Relaxed crystal structures

YTi2VGe (P4/nmm), relaxed in PBE:
{"group": "P4/nmm", "origin": 2, "cell": {"a": 4.029, "c": 11.661}, "sites": [["Y", "2c", 0.25, 0.25, 0.6], ["V", "2c", 0.25, 0.25, -0.0009], ["Ti", "4f", 0.75, 0.25, 0.1611], ["Ge", "2c", 0.25, 0.25, 0.3304]]}

YTi2Ge (Cmcm), relaxed in PBE:
{"group": "Cmcm", "cell": {"a": 4.055, "b": 19.745, "c": 4.057}, "sites": [["Y", "4c", 0, 0.6899, 0.25], ["Ti", "4c", 0, 0.0502, 0.25], ["Ti", "4c", 0, 0.4492, 0.25], ["Ge", "4c", 0, 0.8488, 0.25]]}

Y2Ti5AlGe2 (I4/mmm), relaxed in PBE:
{"group": "I4/mmm", "cell": {"a": 4.023, "c": 23.81}, "sites": [["Y", "4e", 0, 0, 0.2991], ["Al", "2a", 0, 0, 0], ["Ti", "2b", 0, 0, 0.5], ["Ti", "8g", 0, 0.5, 0.0852], ["Ge", "4e", 0, 0, 0.1674]]}

Y2Ti5GaGe2 (I4/mmm), relaxed in PBE:
{"group": "I4/mmm", "cell": {"a": 4.014, "c": 23.729}, "sites": [["Y", "4e", 0, 0, 0.2991], ["Ga", "2a", 0, 0, 0], ["Ti", "2b", 0, 0, 0.5], ["Ti", "8g", 0, 0.5, 0.0847], ["Ge", "4e", 0, 0, 0.167]]}
